Relaxed surfaces of Li3Ga5N6 (R3m)

Miller indices refer to the conventional cell with roughly a = 6.5 Å, c = 24.1 Å. A slab's termination, or an adsorbate's site, needn't be the most stable one. Unless it was free, the lattice is the bulk crystal's, which may come from another functional.

A (0001) slab (20 Ga, 12 Li and 24 N atoms), relaxed in r2SCAN with the first 20 atoms held:
56
Lattice="6.4899 0 0 -3.2449 5.6204 0 0 0 28.6816" pbc="T T F"
N 0 3.747 13.081
N 1.582 0.913 13.155
N 4.908 0.913 13.155
Li 3.245 1.873 13.193
N 3.245 3.794 13.155
Ga 0 1.842 13.605
Ga -1.65 4.699 13.605
Ga 1.65 4.699 13.605
Li 1.703 0.983 15.116
Li 4.787 0.983 15.116
Li 0 3.747 15.077
Li 3.245 3.655 15.116
N 0 1.949 15.772
N -1.557 4.646 15.772
N 1.557 4.646 15.772
N 3.245 1.873 16.072
Li 0 0 16.702
Ga -1.583 2.833 16.681
Ga 1.583 2.833 16.681
Ga 0 5.575 16.681
Li 0 0 6.856
Li 3.245 0.165 7.048
Li 1.766 2.727 7.048
Li 4.724 2.727 7.048
N 1.564 0.903 7.818
N 4.926 0.903 7.818
N 3.245 3.814 7.818
N 0 3.747 7.919
Ga 0 1.827 8.59
Ga -1.663 4.707 8.59
Ga 1.663 4.707 8.59
Li 3.245 1.873 8.779
N 0 1.863 10.563
N -1.632 4.689 10.563
N 1.632 4.689 10.563
N 3.245 1.873 10.744
Ga 0 3.747 11.056
Ga 1.638 0.946 11.162
Ga 4.852 0.946 11.162
Ga 3.245 3.729 11.162
N 0 0 18.691
N -1.602 2.822 18.653
N 1.602 2.822 18.653
N 0 5.597 18.653
Ga 3.245 1.873 19.089
Ga 0 1.813 19.238
Ga -1.675 4.714 19.238
Ga 1.675 4.714 19.238
N 3.245 1.873 21.217
N 0 1.892 21.253
N -1.607 4.674 21.253
N 1.607 4.674 21.253
Ga -1.584 2.832 21.481
Ga 1.584 2.832 21.481
Ga 0 5.576 21.481
Li 0 0 21.64

A (11-20) slab (40 Ga, 24 Li and 48 N atoms), relaxed in r2SCAN:
112
Lattice="8.8763 0 0 4.1313 10.1902 0 0 0 27.1212" pbc="T T F"
Li 6.737 8.522 5.885
N 5.224 7.75 6.774
N 2.804 0.028 7.013
N 11.079 8.306 7.082
Li 2.408 1.919 7.248
Ga 3.629 7.062 7.317
Ga 5.274 9.475 7.427
Ga 9.397 8.015 7.492
Li 8.193 5.742 8.421
Li 6.166 6.975 8.488
N 3.387 5.738 8.644
Ga 7.916 10.143 8.628
N 6.524 5.028 8.658
N 12.929 10.158 8.718
N 5.581 0.485 8.791
N 1.572 2.775 8.796
N 8.174 7.759 8.751
Ga 11.14 9.459 8.764
Ga 8.856 1.838 8.942
Ga 4.813 4.519 8.928
Li 10.654 4.694 8.942
Ga 2.759 2.243 10.228
N 7.649 2.513 10.186
Ga 7.313 4.385 10.219
N 2.737 0.254 10.295
Ga 5.874 1.652 10.267
N 4.502 3.121 10.268
Ga 3.571 6.848 10.298
N 5.336 7.665 10.283
N 11.03 8.194 10.337
Li 7.174 8.462 10.301
Ga 5.046 9.561 10.348
N 9.287 5.306 10.372
Ga 9.316 7.284 10.361
Li 9.454 3.333 10.57
Li 7.987 1.646 11.936
Ga 4.638 4.172 11.948
N 6.452 5.007 11.932
N 3.38 5.698 11.908
Li 8.252 5.824 11.933
Ga 6.122 6.965 11.886
N 8.132 7.767 11.914
Ga 11.217 9.37 11.925
Li 8.177 9.998 11.931
N 4.153 10.129 11.924
N 5.87 0.667 11.955
Li 1.727 0.926 11.982
N 1.884 2.909 11.985
Ga 10.513 4.889 11.976
Li 9.496 3.292 13.512
N 9.282 5.357 13.495
Ga 9.33 7.379 13.501
N 5.328 7.633 13.479
N 11.065 8.209 13.527
Ga 4.936 9.481 13.519
N 2.778 0.262 13.627
Ga 5.941 1.691 13.56
Ga 2.826 2.284 13.621
N 7.7 2.538 13.643
N 4.561 3.114 13.595
Ga 7.309 4.386 13.602
Ga 3.568 6.787 13.562
Li 7.123 8.387 13.609
Li 8.231 6.021 15.139
N 8.388 8.004 15.136
Ga 8.141 9.984 15.145
N 5.753 0.602 15.214
Li 1.749 0.729 15.188
Ga 8.494 1.87 15.236
N 1.628 2.671 15.207
Ga 4.713 4.275 15.196
Li 10.549 4.903 15.19
N 6.526 5.033 15.197
N 3.497 5.762 15.166
Li 5.615 6.741 15.185
Ga 11.142 9.267 15.173
N 12.956 10.102 15.189
Li 7.082 8.428 16.551
N 2.783 0.211 16.749
Ga 5.944 1.753 16.823
Ga 2.812 2.188 16.761
N 7.709 2.57 16.838
N 4.526 3.099 16.784
Li 9.547 3.367 16.82
Ga 7.419 4.465 16.773
N 9.241 5.349 16.826
Ga 3.501 6.747 16.854
Ga 9.263 7.338 16.893
N 5.276 7.608 16.935
N 11.005 8.217 16.853
Ga 4.94 9.48 16.902
Ga 6.484 6.933 18.179
Ga 11.317 9.614 18.193
Li 8.281 9.789 18.179
N 3.209 5.58 18.33
N 8.076 7.87 18.325
N 1.67 2.664 18.37
Ga 4.636 4.364 18.357
N 6.426 5.063 18.403
N 5.76 0.643 18.477
Ga 10.289 5.048 18.493
N 4.152 10.123 18.463
Li 8.539 1.88 18.633
Li 1.689 0.647 18.7
Ga 2.893 2.92 19.629
Ga 7.646 4.38 19.694
Ga 6.001 1.967 19.804
Li 8.911 7.014 19.873
N 4.575 3.211 20.04
N 9.307 5.123 20.108
N 7.596 2.655 20.347
Li 9.11 3.427 21.237

A (02-21) slab (40 Ga, 24 Li and 48 N atoms), relaxed in r2SCAN with the first 53 atoms held:
112
Lattice="6.4899 0 0 -3.2449 16.2021 0 0 0 24.2285" pbc="T T F"
Li 0 11.544 9.846
Ga 3.245 11.517 9.889
N 1.603 5.332 10.055
N 4.887 5.332 10.055
N 3.245 13.429 10.089
N 0 13.54 10.079
Ga 0 0.254 10.45
Ga -1.595 8.36 10.403
Ga 1.595 8.36 10.403
Li 0 16.05 10.371
N 0 2.419 10.594
N 3.245 2.708 10.704
N -1.688 10.507 10.707
N 1.688 10.507 10.707
Ga 3.245 5.748 11.058
Ga 0 5.857 11.102
Ga -1.596 13.963 11.056
Ga 1.596 13.963 11.056
N 3.245 7.729 11.289
N 0 7.808 11.25
N -1.663 15.901 11.321
N 1.663 15.901 11.321
Li 1.703 1.656 11.478
Li 4.787 1.656 11.478
Li 3.245 9.712 11.519
Li 0 9.741 11.616
Li 0 3.118 12.638
Ga -1.662 11.2 12.613
Ga 1.662 11.2 12.613
Ga 3.245 3.091 12.681
N -1.642 13.108 12.846
N 1.642 13.108 12.846
N 3.245 5.003 12.88
N 0 5.114 12.87
Li 0 7.624 13.162
Ga 3.245 8.03 13.241
Ga -1.65 16.136 13.195
Ga 1.65 16.136 13.195
N 3.245 10.195 13.385
N 1.688 2.081 13.498
N 4.802 2.081 13.498
N 0 10.484 13.495
Ga 1.596 5.537 13.847
Ga 4.894 5.537 13.847
Ga 0 13.524 13.849
Ga 3.245 13.633 13.893
N 3.245 15.585 14.042
N 1.663 7.475 14.112
N 4.827 7.475 14.112
N 0 15.505 14.08
Li 3.245 1.286 14.311
Li -1.542 9.432 14.269
Li 1.542 9.432 14.269
Li 3.245 3.875 7.049
Ga 0 3.72 7.309
N 3.245 5.77 7.297
Li 3.245 7.798 7.313
Ga -1.578 11.909 7.315
Ga 1.578 11.909 7.315
N 0 5.514 7.395
N -1.603 13.723 7.355
N 1.603 13.723 7.355
N 0 10.779 7.562
Ga 1.616 0.736 7.669
Ga 4.874 0.736 7.669
N 1.558 2.676 7.878
N 4.932 2.676 7.878
Ga 0 8.809 7.863
N 3.245 11.095 7.879
N 3.245 0.049 8.191
Ga 1.649 6.096 8.183
Ga 4.841 6.096 8.183
Ga 3.245 14.158 8.221
Ga 0 14.244 8.256
N 3.245 16.187 8.392
N -1.6 8.097 8.452
N 1.6 8.097 8.452
Li -1.983 9.91 8.606
Li 1.983 9.91 8.606
Li 0 1.96 8.798
Li 3.245 2.083 8.798
Ga 1.586 3.463 9.92
Ga 4.904 3.463 9.92
Li 0 1.379 14.318
Ga 1.627 2.662 15.549
Ga 4.863 2.662 15.549
Li 3.245 10.854 15.499
Ga 0 10.775 15.642
N 1.649 4.629 15.657
N 4.84 4.629 15.657
N 0 12.759 15.699
N 3.245 12.847 15.665
Li 3.245 15.859 16.008
Ga 1.613 7.87 16.057
Ga 4.877 7.87 16.057
N 3.245 1.774 16.235
Ga 0 15.94 16.193
N 0 1.913 16.252
Ga 3.245 5.467 16.347
N -1.548 9.8 16.281
N 1.548 9.8 16.281
Ga 0 5.356 16.355
Ga -1.654 13.605 16.381
Ga 1.654 13.605 16.381
N 0 7.109 16.84
N 3.245 7.208 16.887
N -1.598 15.325 16.943
N 1.598 15.325 16.943
Li 3.245 9.418 17.313
Li 1.393 0.961 17.451
Li 5.097 0.961 17.451
Li 0 9.116 17.522

A (10-10) slab (60 Ga, 36 Li and 72 N atoms), relaxed in r2SCAN with the first 70 atoms held:
168
Lattice="6.4899 0 0 0 24.1402 0 0 0 25.3471" pbc="T T F"
Ga 1.583 3.553 10.777
Ga 4.907 3.553 10.777
N 1.603 5.476 10.788
N 4.887 5.476 10.788
Ga 1.595 8.524 10.784
Ga 4.894 8.524 10.784
N 1.688 10.691 10.838
N 4.802 10.691 10.838
Ga 1.596 14.165 10.784
Ga 4.894 14.165 10.784
N 1.663 16.121 10.823
N 4.827 16.121 10.823
Li 1.542 18.082 10.753
Li 4.947 18.082 10.753
Li 3.245 0.065 11.736
N 0 2.644 11.661
N 3.245 2.944 11.736
Ga 3.245 6.005 11.736
N 3.245 8 11.736
N 0 8.074 11.689
Li 3.245 9.996 11.736
Li 3.245 19.668 11.736
N 3.245 21.678 11.736
Ga 0 0.477 11.768
Ga 0 6.118 11.767
Li 0 10.035 11.829
Ga 0 19.646 11.782
N 0 21.569 11.759
Li 1.703 1.988 12.627
Li 4.787 1.988 12.627
N 1.582 0.027 12.697
N 4.908 0.027 12.697
Ga 1.662 11.6 12.65
Ga 4.828 11.6 12.65
N 1.642 13.522 12.662
N 4.848 13.522 12.662
Ga 1.65 16.571 12.658
Ga 4.84 16.571 12.658
N 1.557 18.738 12.711
N 4.933 18.738 12.711
Ga 1.649 22.212 12.658
Ga 4.841 22.212 12.658
N 3.245 10.691 13.534
Li 0 3.575 13.61
N 3.245 5.476 13.632
N 0 5.585 13.61
Li 0 8.112 13.61
Ga 3.245 8.524 13.641
N 0 10.991 13.61
Ga 0 14.052 13.61
Ga 3.245 14.165 13.641
N 0 16.046 13.61
N 3.245 16.121 13.563
Li 0 18.043 13.61
Ga 3.245 3.553 13.655
Li 3.245 18.082 13.702
Ga 1.595 0.477 14.531
Ga 4.894 0.477 14.531
Ga 1.596 6.118 14.531
Ga 4.894 6.118 14.531
Li 1.542 10.035 14.5
Li 4.947 10.035 14.5
Ga 1.583 19.646 14.524
Ga 4.907 19.646 14.524
N 1.603 21.569 14.535
N 4.887 21.569 14.535
N 1.688 2.644 14.585
N 4.802 2.644 14.585
N 1.663 8.074 14.57
N 4.827 8.074 14.57
Li 3.245 19.417 6.357
Li 0 19.492 6.406
N 1.62 18.796 7.086
N 4.87 18.796 7.086
N 1.609 13.495 7.17
N 4.881 13.495 7.17
Ga 1.589 11.711 7.366
Ga 4.901 11.711 7.366
Ga 1.592 16.991 7.43
Ga 4.898 16.991 7.43
N 0 10.602 7.723
Li 3.245 7.638 7.803
N 0 16.095 7.752
Ga 3.245 14.133 7.918
Ga 0 14.183 7.936
Li 3.245 3.663 7.967
N 3.245 5.578 8.019
N 3.245 10.95 8.028
N 3.245 16.101 7.958
N 0 5.317 8.143
Ga 0 3.524 8.241
Ga 0 8.717 8.212
Ga 1.643 6.028 8.847
Ga 4.847 6.028 8.847
N 1.556 2.531 8.922
N 4.933 2.531 8.922
N 1.592 8.039 8.886
N 4.898 8.039 8.886
Li 1.979 9.88 8.86
Li 4.51 9.88 8.86
Ga 1.655 19.558 8.857
Ga 4.835 19.558 8.857
Ga 1.616 0.536 9.009
Ga 4.874 0.536 9.009
N 1.64 21.474 8.985
N 4.85 21.474 8.985
N 3.245 24.095 9.58
Li 0 16.219 9.794
N 3.245 18.698 9.824
Ga 0 21.917 9.796
Ga 3.245 22.014 9.825
N 0 24.07 9.785
Li 0 1.932 9.917
Li 3.245 2.042 9.898
N 3.245 13.549 9.918
N 0 13.65 9.864
Ga 3.245 16.673 9.869
N 0 19.013 9.926
Li 0 11.649 9.957
Ga 3.245 11.664 9.964
N 0 0.033 15.436
Li 0 2.059 15.448
Ga 0 22.247 15.449
Ga 3.245 22.194 15.406
N 3.245 0.006 15.452
Li 3.245 1.971 15.492
Li 3.245 11.564 15.526
N 0 13.444 15.541
N 3.245 13.554 15.502
Li 3.245 16.275 15.478
N 0 18.774 15.481
N 3.245 19.074 15.5
Ga 0 16.641 15.581
Ga 0 11.489 15.665
Ga 1.631 14.312 16.129
Ga 4.859 14.312 16.129
N 1.649 5.44 16.44
N 4.841 5.44 16.44
Ga 1.614 8.67 16.446
Ga 4.876 8.67 16.446
N 1.577 16.098 16.424
N 4.913 16.098 16.424
Ga 1.622 3.479 16.515
Ga 4.868 3.479 16.515
N 1.538 10.617 16.465
N 4.951 10.617 16.465
Li 1.917 17.878 16.676
Li 4.573 17.878 16.676
Ga 0 6.229 17.047
Ga 3.245 6.336 17.029
Li 0 19.829 17.145
Li 0 0.658 17.35
N 3.245 2.71 17.336
N 0 2.828 17.323
N 0 8.029 17.334
N 3.245 21.756 17.331
N 3.245 8.131 17.368
Ga 3.245 19.851 17.412
N 0 21.702 17.376
Ga 3.245 0.719 17.534
Li 3.245 10.327 17.548
Li 0 10.07 17.789
Ga 1.571 22.605 17.961
Ga 4.919 22.605 17.961
N 1.643 0.213 18.362
N 4.847 0.213 18.362
Li 1.4 2.101 18.645
Li 5.09 2.101 18.645
